Relaxed structures from a DFT study of interstitial N at the coincidence interface of tetragonal MoSi2(110) with Ru(0001)

They can include metastable forms and reference structures, such as a clean host or a free molecule. Learned potentials proposed many of the starting structures, and made any amorphous part.

A periodic cell (Mo42NRu76Si84), relaxed in r2SCAN with the first 40 atoms held:
203
Lattice="11.2827 3.9183 0 2.2264 11.755 0 -0.1415 0.4858 22.0889" pbc="T T T"
Ru 4.517 6.763 18.339
Ru 7.718 11.385 18.328
Ru 2.118 11.882 18.348
Ru 8.414 4.146 18.404
Ru 5.794 4.339 18.433
Ru 3.049 4.601 18.406
Ru 10.044 6.391 18.44
Ru 10.327 11.201 18.42
Ru 9.198 13.716 18.431
Ru 4.152 2.087 18.53
Ru 1.459 2.294 18.458
Ru 1.868 7.049 18.457
Ru 11.603 8.72 18.48
Ru 8.821 8.961 18.473
Ru 7.291 6.722 18.571
Ru 6.128 9.218 18.63
Ru 3.401 9.275 18.559
Ru 4.854 11.588 18.589
Ru 11.992 13.379 18.613
Si 0.218 2.161 20.59
Si 4.746 4.825 20.564
Si 9.343 4.796 20.554
Si 2.537 6.048 20.6
Si 4.74 10 20.601
Si 9.266 10.03 20.606
Si 9.257 12.56 20.561
Mo 2.497 3.477 20.746
Mo 4.809 7.426 20.72
Si 2.464 8.647 20.668
Si 7.117 8.63 20.689
Mo 2.495 11.251 20.725
Mo 6.958 11.342 20.727
Mo 11.532 11.267 20.733
Si 4.717 12.712 20.682
Si 4.84 2.19 20.785
Mo 7.038 3.479 20.784
Si 7.064 5.976 20.786
Mo 9.29 7.379 20.767
Si 11.446 14.008 20.783
Si 11.501 8.676 20.881
Si 3.804 6.248 0.83
Si 6.029 10.158 0.839
Si 3.76 11.449 0.844
Si 8.269 11.46 0.838
Si 1.532 2.318 0.866
Si 6.074 2.33 0.896
Si 3.79 3.623 0.855
Si 8.317 3.62 0.863
Mo 1.543 4.936 0.878
Mo 6.043 4.936 0.884
Mo 10.573 4.922 0.886
Si 8.318 6.236 0.879
Si 1.516 7.535 0.858
Si 6.044 7.546 0.857
Si 10.531 7.527 0.912
Mo 3.785 8.842 0.863
Mo 8.288 8.862 0.867
Si 10.554 10.159 0.854
Mo 10.542 12.748 0.876
Mo 6.013 12.772 0.873
Si 12.817 14.07 0.872
Si 0.407 1.642 3.124
Mo 2.672 2.961 3.131
Mo 7.193 2.959 3.135
Si 4.937 4.272 3.128
Si 9.461 4.27 3.127
Si 2.66 5.567 3.127
Si 7.171 5.565 3.121
Mo 4.922 6.879 3.124
Mo 9.436 6.881 3.137
Si 2.675 8.191 3.111
Si 7.187 8.197 3.113
Si 11.708 8.191 3.124
Si 4.904 9.485 3.114
Si 9.42 9.49 3.119
Mo 2.654 10.793 3.13
Mo 7.166 10.799 3.128
Mo 11.687 10.795 3.128
Si 4.915 12.108 3.127
Si 9.43 12.107 3.125
Si 7.145 13.402 3.13
Si 11.666 13.398 3.119
Si 1.563 2.3 5.397
Si 6.083 2.305 5.396
Si 3.793 3.592 5.39
Si 8.319 3.598 5.389
Mo 1.544 4.908 5.374
Mo 6.063 4.912 5.38
Mo 10.583 4.907 5.386
Si 3.812 6.222 5.362
Si 8.334 6.217 5.387
Si 1.526 7.518 5.373
Si 6.046 7.516 5.361
Si 10.565 7.51 5.395
Mo 3.795 8.825 5.382
Mo 8.315 8.828 5.375
Si 6.058 10.147 5.39
Si 10.578 10.142 5.386
Si 3.778 11.435 5.388
Si 8.286 11.435 5.391
Mo 6.039 12.746 5.387
Mo 10.556 12.745 5.379
Si 12.83 14.059 5.385
Mo 2.681 2.943 7.645
Mo 7.207 2.949 7.635
Si 4.956 4.233 7.634
Si 2.636 5.531 7.59
Si 7.212 5.541 7.646
Mo 9.468 6.848 7.643
Mo 4.937 6.858 7.624
Si 2.669 8.169 7.647
Si 7.231 8.191 7.584
Si 4.93 9.475 7.648
Si 9.435 9.476 7.639
Mo 2.675 10.772 7.643
Mo 7.167 10.783 7.646
Mo 11.702 10.773 7.624
Si 11.67 13.379 7.619
Si 0.437 1.63 7.678
Si 9.481 4.248 7.674
Si 11.705 8.159 7.657
Si 4.924 12.092 7.682
Si 9.431 12.087 7.657
Si 7.156 13.385 7.655
Si 3.778 6.11 9.726
Si 6.211 7.475 9.695
Mo 6.098 4.89 9.835
Mo 8.33 8.825 9.839
Si 10.559 10.211 9.839
Mo 10.564 12.72 9.832
Si 8.382 13.938 9.847
Si 12.773 13.999 9.812
Si 3.877 3.6 9.947
Mo 1.558 4.868 9.869
Mo 10.643 4.861 9.884
Si 10.494 7.577 9.903
Mo 3.795 8.762 9.855
Mo 6.039 12.778 9.892
Si 1.569 2.295 10.017
Si 8.357 3.631 10.033
Si 8.365 6.147 10.049
Si 1.55 7.45 10.047
Si 3.817 11.305 9.958
Si 6.098 10.104 10.053
Si 8.261 11.391 10.053
N 4.331 7.029 11.209
Ru 5.559 2.884 11.991
Ru 11.436 7.059 11.979
Ru 3.635 12.502 12.036
Ru 2.865 3.074 12.051
Ru 6.009 7.588 12.136
Ru 10.243 9.552 12.089
Ru 2.102 10.28 12.086
Ru 7.235 5.046 12.188
Ru 4.412 5.238 12.159
Ru 8.72 7.312 12.16
Ru 7.514 9.862 12.188
Ru 4.807 10.073 12.152
Ru 11.738 11.91 12.19
Ru 9.111 12.12 12.209
Ru 10.571 14.296 12.186
Ru 9.823 4.895 12.274
Ru 1.698 5.56 12.288
Ru 3.037 7.899 12.319
Ru 6.382 12.22 12.283
Ru 4.197 2.121 14.247
Ru 1.473 2.322 14.25
Ru 7.283 6.685 14.241
Ru 11.553 8.696 14.247
Ru 10.364 11.146 14.241
Ru 2.166 11.829 14.241
Ru 8.444 4.156 14.337
Ru 5.759 4.385 14.259
Ru 2.996 4.574 14.252
Ru 10.043 6.48 14.26
Ru 4.554 6.864 14.29
Ru 8.827 8.915 14.287
Ru 6.078 9.134 14.258
Ru 3.377 9.394 14.322
Ru 7.645 11.387 14.334
Ru 4.893 11.618 14.28
Ru 11.942 13.475 14.26
Ru 9.131 13.714 14.252
Ru 1.788 7.085 14.362
Ru 2.89 3.004 16.338
Ru 9.892 4.879 16.292
Ru 4.444 5.234 16.282
Ru 9.094 12.11 16.282
Ru 5.596 2.799 16.365
Ru 7.161 5.128 16.392
Ru 1.701 5.478 16.393
Ru 11.462 7.13 16.375
Ru 8.717 7.342 16.352
Ru 5.985 7.562 16.392
Ru 3.255 7.787 16.365
Ru 10.252 9.588 16.381
Ru 7.502 9.781 16.364
Ru 4.797 10.032 16.399
Ru 2.059 10.241 16.382
Ru 11.766 11.887 16.352
Ru 6.312 12.291 16.384
Ru 3.597 12.49 16.352
Ru 10.633 14.308 16.373

A periodic cell (Mo42NRu76Si84), relaxed in r2SCAN with the first 40 atoms held:
203
Lattice="11.2827 3.9183 0 2.2264 11.755 0 -0.1415 0.4858 22.0889" pbc="T T T"
Ru 4.517 6.763 18.339
Ru 7.718 11.385 18.328
Ru 2.118 11.882 18.348
Ru 8.414 4.146 18.404
Ru 5.794 4.339 18.433
Ru 3.049 4.601 18.406
Ru 10.044 6.391 18.44
Ru 10.327 11.201 18.42
Ru 9.198 13.716 18.431
Ru 4.152 2.087 18.53
Ru 1.459 2.294 18.458
Ru 1.868 7.049 18.457
Ru 11.603 8.72 18.48
Ru 8.821 8.961 18.473
Ru 7.291 6.722 18.571
Ru 6.128 9.218 18.63
Ru 3.401 9.275 18.559
Ru 4.854 11.588 18.589
Ru 11.992 13.379 18.613
Si 0.218 2.161 20.59
Si 4.746 4.825 20.564
Si 9.343 4.796 20.554
Si 2.537 6.048 20.6
Si 4.74 10 20.601
Si 9.266 10.03 20.606
Si 9.257 12.56 20.561
Mo 2.497 3.477 20.746
Mo 4.809 7.426 20.72
Si 2.464 8.647 20.668
Si 7.117 8.63 20.689
Mo 2.495 11.251 20.725
Mo 6.958 11.342 20.727
Mo 11.532 11.267 20.733
Si 4.717 12.712 20.682
Si 4.84 2.19 20.785
Mo 7.038 3.479 20.784
Si 7.064 5.976 20.786
Mo 9.29 7.379 20.767
Si 11.446 14.008 20.783
Si 11.501 8.676 20.881
Si 3.799 6.274 0.834
Si 6.024 10.184 0.84
Si 3.756 11.475 0.842
Si 8.266 11.486 0.837
Si 1.529 2.346 0.866
Si 6.07 2.357 0.894
Si 8.312 3.647 0.86
Si 3.787 3.652 0.853
Mo 10.57 4.949 0.884
Mo 1.54 4.962 0.878
Mo 6.039 4.963 0.885
Si 8.313 6.264 0.879
Si 1.512 7.561 0.858
Si 6.039 7.572 0.86
Si 10.526 7.556 0.913
Mo 3.781 8.867 0.863
Mo 8.283 8.888 0.868
Si 10.55 10.185 0.857
Mo 6.01 12.799 0.87
Mo 10.538 12.774 0.876
Si 12.812 14.096 0.871
Si 0.399 1.695 3.116
Mo 2.666 3.013 3.128
Mo 7.184 3.01 3.132
Si 4.928 4.326 3.132
Si 9.451 4.321 3.12
Si 2.652 5.62 3.132
Si 7.159 5.617 3.122
Mo 4.912 6.931 3.131
Mo 9.427 6.931 3.135
Si 2.665 8.24 3.116
Si 7.176 8.247 3.119
Si 11.703 8.246 3.131
Si 4.894 9.534 3.115
Si 9.41 9.54 3.122
Mo 2.645 10.844 3.127
Mo 11.678 10.846 3.131
Mo 7.157 10.851 3.126
Si 4.907 12.159 3.123
Si 9.422 12.156 3.125
Si 11.658 13.447 3.117
Si 7.139 13.455 3.121
Si 1.554 2.385 5.381
Si 6.071 2.383 5.39
Si 3.782 3.676 5.394
Si 8.303 3.675 5.378
Mo 1.534 4.985 5.384
Mo 6.048 4.985 5.384
Mo 10.572 4.978 5.375
Si 3.793 6.295 5.387
Si 8.312 6.294 5.385
Si 1.517 7.587 5.386
Si 6.023 7.587 5.385
Si 10.549 7.589 5.389
Mo 3.779 8.903 5.386
Mo 8.298 8.902 5.373
Si 6.049 10.216 5.387
Si 10.567 10.215 5.392
Si 3.765 11.507 5.375
Si 8.278 11.507 5.388
Mo 6.029 12.825 5.376
Mo 10.546 12.822 5.382
Si 12.818 14.132 5.376
Si 0.426 1.752 7.621
Mo 2.668 3.046 7.642
Mo 7.191 3.057 7.636
Si 9.448 4.356 7.638
Mo 4.901 6.95 7.65
Mo 9.43 6.958 7.619
Si 7.198 8.275 7.607
Si 4.919 9.561 7.65
Si 9.417 9.568 7.643
Mo 7.163 10.879 7.621
Mo 11.688 10.868 7.637
Si 4.934 12.209 7.618
Si 7.152 13.489 7.633
Si 11.654 13.473 7.61
Si 4.931 4.35 7.662
Si 2.644 5.637 7.689
Si 7.169 5.652 7.659
Si 2.657 8.26 7.662
Si 11.685 8.265 7.651
Mo 2.664 10.878 7.654
Si 9.42 12.178 7.659
Mo 10.608 5.022 9.777
Si 6.085 7.634 9.754
Mo 8.3 8.925 9.834
Si 3.985 11.428 9.78
Mo 10.563 12.839 9.832
Si 8.369 14.044 9.813
Si 12.779 14.101 9.813
Mo 1.487 4.954 9.888
Mo 6.045 5.032 9.883
Si 10.465 7.672 9.91
Mo 3.8 8.92 9.876
Si 10.524 10.339 9.865
Mo 6.058 12.884 9.864
Si 1.571 2.411 9.983
Si 3.833 3.729 9.962
Si 8.293 3.73 10.037
Si 3.77 6.332 10.029
Si 8.328 6.267 9.993
Si 1.558 7.546 10.05
Si 8.249 11.499 10.034
Si 6.111 10.205 10.08
N 13.23 15.597 11.329
Ru 3.657 12.451 11.934
Ru 5.558 2.844 11.988
Ru 2.861 3.023 12.043
Ru 11.432 7.075 11.996
Ru 10.247 9.487 12.039
Ru 8.708 7.29 12.149
Ru 7.198 5.02 12.208
Ru 4.399 5.235 12.165
Ru 5.94 7.479 12.151
Ru 3.239 7.68 12.219
Ru 7.495 9.818 12.201
Ru 2.062 9.99 12.202
Ru 4.829 9.964 12.192
Ru 11.74 11.852 12.178
Ru 9.128 12.083 12.21
Ru 6.372 12.153 12.239
Ru 10.549 14.266 12.206
Ru 9.744 4.895 12.317
Ru 1.735 5.52 12.299
Ru 4.192 2.074 14.23
Ru 1.461 2.284 14.243
Ru 11.561 8.678 14.247
Ru 10.371 11.093 14.242
Ru 4.877 11.592 14.246
Ru 5.759 4.346 14.275
Ru 2.994 4.528 14.27
Ru 10.046 6.472 14.26
Ru 7.29 6.644 14.254
Ru 4.559 6.815 14.256
Ru 1.814 7.064 14.346
Ru 8.824 8.893 14.279
Ru 6.087 9.084 14.267
Ru 3.387 9.295 14.314
Ru 7.643 11.357 14.319
Ru 2.176 11.762 14.279
Ru 11.906 13.414 14.283
Ru 9.119 13.684 14.256
Ru 8.431 4.123 14.35
Ru 2.892 2.973 16.341
Ru 9.889 4.864 16.29
Ru 4.444 5.22 16.281
Ru 9.092 12.087 16.28
Ru 3.604 12.469 16.349
Ru 5.588 2.77 16.37
Ru 7.162 5.111 16.388
Ru 1.706 5.47 16.38
Ru 11.469 7.114 16.384
Ru 8.718 7.327 16.355
Ru 5.983 7.537 16.393
Ru 3.268 7.751 16.362
Ru 10.252 9.567 16.383
Ru 7.503 9.767 16.368
Ru 4.796 10.009 16.387
Ru 2.06 10.202 16.386
Ru 11.771 11.853 16.356
Ru 6.31 12.271 16.375
Ru 10.631 14.286 16.393

A slab (Mo42NRu76Si84), relaxed in r2SCAN with the first 40 atoms held:
203
Lattice="11.2827 3.9183 0 2.2264 11.755 0 0 0 32.8" pbc="T T F"
Ru 11.174 4.045 12.641
Ru 4.517 6.763 12.632
Ru 7.718 11.385 12.621
Ru 8.414 4.146 12.697
Ru 5.794 4.339 12.726
Ru 3.049 4.601 12.699
Ru 10.044 6.391 12.733
Ru 10.327 11.201 12.713
Ru 9.198 13.716 12.724
Ru 4.152 2.087 12.823
Ru 1.459 2.294 12.751
Ru 1.868 7.049 12.75
Ru 11.603 8.72 12.773
Ru 8.821 8.961 12.766
Ru 7.291 6.722 12.864
Ru 6.128 9.218 12.923
Ru 3.401 9.275 12.852
Ru 4.854 11.588 12.882
Ru 11.992 13.379 12.906
Si 9.343 4.796 14.847
Si 4.746 4.825 14.857
Si 2.537 6.048 14.893
Si 11.501 6.079 14.883
Si 4.74 10 14.894
Si 9.266 10.03 14.899
Si 9.257 12.56 14.854
Si 2.491 0.957 14.975
Mo 2.497 3.477 15.039
Mo 4.809 7.426 15.013
Si 2.464 8.647 14.961
Si 7.117 8.63 14.982
Mo 2.495 11.251 15.018
Mo 6.958 11.342 15.02
Mo 11.532 11.267 15.026
Si 4.84 2.19 15.078
Mo 7.038 3.479 15.077
Si 7.064 5.976 15.079
Mo 9.29 7.379 15.06
Si 11.446 14.008 15.076
Si 11.501 8.676 15.174
N 10.38 11.184 5.521
Ru 10.252 9.51 6.437
Ru 11.884 11.915 6.442
Ru 1.368 0.729 6.511
Ru 5.643 2.793 6.498
Ru 2.913 2.995 6.505
Ru 9.914 4.865 6.521
Ru 7.188 5.062 6.512
Ru 4.44 5.264 6.517
Ru 1.79 5.422 6.51
Ru 11.467 7.143 6.495
Ru 8.714 7.329 6.5
Ru 5.997 7.546 6.512
Ru 3.254 7.741 6.505
Ru 7.438 9.769 6.517
Ru 4.787 10.021 6.499
Ru 2.042 10.222 6.502
Ru 8.997 12.127 6.455
Ru 6.347 12.262 6.504
Ru 10.623 14.438 6.516
Ru 4.215 2.098 8.543
Ru 1.477 2.311 8.54
Ru 11.231 3.952 8.536
Ru 5.765 4.366 8.543
Ru 3.014 4.559 8.534
Ru 10.032 6.463 8.533
Ru 7.295 6.654 8.547
Ru 4.57 6.861 8.536
Ru 1.826 7.062 8.527
Ru 11.564 8.713 8.514
Ru 8.839 8.912 8.523
Ru 6.076 9.117 8.546
Ru 3.367 9.335 8.536
Ru 7.63 11.38 8.527
Ru 4.908 11.588 8.537
Ru 11.926 13.448 8.535
Ru 9.181 13.674 8.527
Ru 8.478 4.179 8.556
Ru 10.389 11.165 8.559
Ru 1.384 0.716 10.647
Ru 2.906 2.994 10.636
Ru 9.898 4.876 10.583
Ru 4.45 5.24 10.573
Ru 8.721 7.345 10.643
Ru 3.255 7.767 10.638
Ru 11.8 11.871 10.631
Ru 9.087 12.091 10.565
Ru 5.616 2.777 10.661
Ru 7.178 5.118 10.671
Ru 1.71 5.49 10.676
Ru 11.461 7.135 10.668
Ru 5.987 7.552 10.672
Ru 10.255 9.591 10.672
Ru 7.508 9.789 10.658
Ru 4.787 10.013 10.662
Ru 2.058 10.213 10.672
Ru 6.322 12.278 10.665
Ru 10.647 14.308 10.675
Si 3.641 4.119 17.243
Si 8.167 4.116 17.249
Si 3.656 6.744 17.22
Si 5.895 8.04 17.247
Si 5.88 10.653 17.226
Si 10.405 10.654 17.244
Si 3.61 11.944 17.23
Si 12.65 11.949 17.247
Si 8.121 11.956 17.226
Mo 3.638 1.513 17.258
Si 1.382 2.814 17.253
Si 5.926 2.826 17.281
Mo 1.395 5.431 17.266
Mo 5.894 5.432 17.272
Mo 10.424 5.418 17.274
Si 8.169 6.734 17.266
Si 10.382 8.024 17.3
Mo 3.636 9.337 17.251
Mo 8.138 9.358 17.257
Mo 10.394 13.243 17.264
Si 12.667 14.566 17.259
Si 4.764 2.153 19.518
Mo 2.517 3.467 19.522
Mo 7.037 3.464 19.525
Si 4.781 4.779 19.523
Si 9.302 4.776 19.517
Si 2.506 6.075 19.526
Si 7.014 6.072 19.516
Si 11.534 6.067 19.514
Mo 4.766 7.384 19.523
Mo 9.279 7.386 19.529
Si 2.517 8.695 19.508
Si 7.028 8.702 19.512
Si 11.553 8.699 19.522
Si 4.748 9.989 19.507
Si 9.262 9.994 19.519
Mo 2.497 11.298 19.522
Mo 7.01 11.305 19.518
Mo 11.531 11.299 19.523
Si 4.757 12.612 19.518
Si 9.275 12.611 19.519
Si 11.511 13.903 19.512
Mo 3.65 1.506 21.779
Si 1.397 2.816 21.782
Si 5.914 2.815 21.782
Si 3.637 4.114 21.783
Si 8.156 4.114 21.785
Mo 1.383 5.425 21.781
Mo 5.9 5.423 21.781
Mo 10.417 5.425 21.779
Si 3.646 6.737 21.783
Si 8.16 6.734 21.787
Si 5.885 8.033 21.779
Si 10.403 8.033 21.785
Mo 3.631 9.343 21.778
Mo 8.147 9.343 21.779
Si 5.892 10.653 21.778
Si 10.41 10.654 21.782
Si 3.615 11.949 21.782
Si 8.131 11.95 21.78
Si 12.651 11.951 21.78
Mo 10.395 13.261 21.779
Si 12.659 14.571 21.779
Mo 2.517 3.465 24.026
Mo 7.035 3.465 24.026
Mo 4.766 7.383 24.026
Mo 9.283 7.383 24.027
Mo 2.495 11.302 24.025
Mo 7.013 11.302 24.025
Mo 11.531 11.302 24.025
Si 4.762 2.149 24.064
Si 4.789 4.781 24.065
Si 9.306 4.78 24.066
Si 2.494 6.068 24.065
Si 7.011 6.067 24.067
Si 11.528 6.068 24.065
Si 2.52 8.7 24.063
Si 7.036 8.7 24.064
Si 11.555 8.7 24.066
Si 4.741 9.986 24.063
Si 9.258 9.986 24.064
Si 4.767 12.617 24.064
Si 9.284 12.617 24.064
Si 11.507 13.904 24.064
Mo 3.652 1.505 26.219
Mo 1.383 5.425 26.22
Mo 5.9 5.424 26.221
Mo 10.418 5.424 26.22
Mo 3.631 9.343 26.218
Mo 8.148 9.343 26.22
Mo 10.396 13.26 26.219
Si 1.418 2.828 26.299
Si 5.935 2.827 26.299
Si 3.617 4.102 26.299
Si 8.134 4.102 26.299
Si 3.666 6.747 26.299
Si 8.184 6.747 26.3
Si 5.864 8.021 26.299
Si 10.382 8.021 26.3
Si 5.913 10.664 26.297
Si 10.431 10.665 26.298
Si 3.595 11.938 26.298
Si 8.112 11.939 26.297
Si 12.63 11.939 26.298
Si 12.679 14.583 26.298

A slab (Mo42NRu76Si84), relaxed in r2SCAN with the first 40 atoms held:
203
Lattice="11.2827 3.9183 0 2.2264 11.755 0 0 0 32.8" pbc="T T F"
Ru 11.174 4.045 12.641
Ru 4.517 6.763 12.632
Ru 7.718 11.385 12.621
Ru 8.414 4.146 12.697
Ru 5.794 4.339 12.726
Ru 3.049 4.601 12.699
Ru 10.044 6.391 12.733
Ru 10.327 11.201 12.713
Ru 9.198 13.716 12.724
Ru 4.152 2.087 12.823
Ru 1.459 2.294 12.751
Ru 1.868 7.049 12.75
Ru 11.603 8.72 12.773
Ru 8.821 8.961 12.766
Ru 7.291 6.722 12.864
Ru 6.128 9.218 12.923
Ru 3.401 9.275 12.852
Ru 4.854 11.588 12.882
Ru 11.992 13.379 12.906
Si 9.343 4.796 14.847
Si 4.746 4.825 14.857
Si 2.537 6.048 14.893
Si 11.501 6.079 14.883
Si 4.74 10 14.894
Si 9.266 10.03 14.899
Si 9.257 12.56 14.854
Si 2.491 0.957 14.975
Mo 2.497 3.477 15.039
Mo 4.809 7.426 15.013
Si 2.464 8.647 14.961
Si 7.117 8.63 14.982
Mo 2.495 11.251 15.018
Mo 6.958 11.342 15.02
Mo 11.532 11.267 15.026
Si 4.84 2.19 15.078
Mo 7.038 3.479 15.077
Si 7.064 5.976 15.079
Mo 9.29 7.379 15.06
Si 11.446 14.008 15.076
Si 11.501 8.676 15.174
Ru 1.372 0.729 6.51
Ru 5.635 2.796 6.506
Ru 2.915 2.999 6.504
Ru 9.909 4.867 6.518
Ru 7.189 5.071 6.509
Ru 4.447 5.258 6.514
Ru 1.714 5.476 6.504
Ru 11.454 7.127 6.505
Ru 8.716 7.33 6.508
Ru 5.991 7.541 6.51
Ru 3.256 7.749 6.511
Ru 10.263 9.599 6.506
Ru 7.521 9.809 6.509
Ru 4.792 10.016 6.499
Ru 2.057 10.22 6.509
Ru 11.8 11.877 6.504
Ru 9.079 12.08 6.517
Ru 6.332 12.277 6.509
Ru 10.61 14.334 6.507
Ru 4.211 2.1 8.541
Ru 1.479 2.312 8.54
Ru 11.229 3.955 8.535
Ru 8.477 4.163 8.547
Ru 5.771 4.367 8.541
Ru 3.005 4.572 8.526
Ru 10.03 6.458 8.531
Ru 7.293 6.657 8.546
Ru 4.568 6.859 8.533
Ru 1.827 7.06 8.54
Ru 11.568 8.707 8.527
Ru 8.835 8.914 8.539
Ru 6.091 9.121 8.539
Ru 3.371 9.335 8.532
Ru 10.39 11.171 8.527
Ru 7.628 11.384 8.539
Ru 4.909 11.585 8.537
Ru 11.926 13.449 8.546
Ru 9.183 13.671 8.54
Ru 1.383 0.717 10.646
Ru 2.901 2.999 10.631
Ru 9.895 4.87 10.579
Ru 4.45 5.242 10.569
Ru 8.72 7.341 10.645
Ru 3.259 7.77 10.639
Ru 7.504 9.788 10.649
Ru 11.8 11.869 10.638
Ru 9.089 12.091 10.573
Ru 5.611 2.781 10.662
Ru 7.18 5.115 10.666
Ru 1.713 5.49 10.664
Ru 11.46 7.13 10.671
Ru 5.987 7.553 10.669
Ru 10.257 9.593 10.674
Ru 4.789 10.015 10.657
Ru 2.063 10.216 10.675
Ru 6.318 12.281 10.669
Ru 10.644 14.311 10.664
Si 3.641 4.12 17.242
Si 8.167 4.117 17.249
Si 3.655 6.745 17.22
Si 5.895 8.041 17.247
Si 5.88 10.654 17.225
Si 10.405 10.655 17.243
Si 3.61 11.945 17.231
Si 12.649 11.95 17.245
Si 8.121 11.956 17.225
Mo 3.637 1.514 17.259
Si 1.382 2.815 17.252
Si 5.926 2.827 17.281
Mo 1.394 5.431 17.266
Mo 5.894 5.433 17.272
Mo 10.423 5.419 17.275
Si 8.168 6.734 17.267
Si 10.381 8.025 17.3
Mo 3.636 9.338 17.251
Mo 8.138 9.358 17.256
Mo 10.393 13.243 17.263
Si 12.667 14.567 17.259
Si 4.764 2.155 19.518
Mo 2.516 3.468 19.522
Mo 7.036 3.466 19.526
Si 4.781 4.781 19.523
Si 9.3 4.776 19.518
Si 2.506 6.076 19.525
Si 7.015 6.073 19.517
Si 11.532 6.068 19.514
Mo 4.766 7.385 19.523
Mo 9.278 7.387 19.53
Si 2.516 8.696 19.505
Si 7.028 8.703 19.511
Si 11.552 8.699 19.522
Si 4.747 9.99 19.505
Si 9.261 9.996 19.518
Mo 2.495 11.3 19.522
Mo 7.009 11.306 19.517
Mo 11.53 11.3 19.522
Si 4.757 12.614 19.517
Si 9.275 12.612 19.518
Si 11.51 13.904 19.51
Mo 3.649 1.511 21.777
Si 1.395 2.817 21.779
Si 5.916 2.817 21.784
Si 3.637 4.115 21.781
Si 8.153 4.112 21.79
Mo 1.383 5.423 21.778
Mo 5.904 5.424 21.787
Mo 10.412 5.427 21.785
Si 3.646 6.738 21.781
Si 8.161 6.739 21.792
Si 5.883 8.035 21.779
Si 10.399 8.034 21.787
Mo 3.63 9.344 21.772
Mo 8.146 9.344 21.779
Si 5.888 10.658 21.773
Si 10.411 10.653 21.779
Si 12.654 11.95 21.775
Si 3.614 11.95 21.78
Si 8.129 11.954 21.777
Mo 10.394 13.263 21.779
Si 12.659 14.571 21.778
Mo 2.516 3.467 24.018
Mo 7.04 3.463 24.049
Mo 4.763 7.387 24.026
Mo 2.495 11.301 24.025
Mo 7.003 11.315 24.014
Mo 11.538 11.292 24.014
Si 4.765 2.156 24.072
Si 4.788 4.783 24.061
Si 9.304 4.771 24.066
Si 2.498 6.066 24.058
Si 7.011 6.081 24.067
Si 11.527 6.068 24.061
Mo 9.275 7.389 24.05
Si 2.522 8.693 24.056
Si 7.027 8.721 24.059
Si 11.55 8.695 24.073
Si 4.737 9.996 24.056
Si 9.258 9.997 24.056
Si 4.761 12.623 24.058
Si 9.283 12.609 24.055
Si 11.514 13.886 24.059
Mo 3.628 1.526 26.216
Mo 1.404 5.408 26.216
Mo 5.94 5.448 26.218
Mo 10.375 5.404 26.218
Mo 3.629 9.345 26.208
Mo 8.152 9.396 26.213
Mo 10.39 13.211 26.212
Si 1.388 2.799 26.269
Si 8.191 3.886 26.323
Si 3.645 4.135 26.269
Si 3.689 6.722 26.295
Si 8.125 6.965 26.324
Si 5.848 8.056 26.306
Si 10.456 10.618 26.288
Si 5.905 10.673 26.289
Si 12.636 11.934 26.289
Si 3.57 11.967 26.295
Si 8.085 11.989 26.287
Si 12.693 14.551 26.305
Si 5.93 2.801 26.356
Si 10.385 8.05 26.357
N 8.157 5.425 27.121
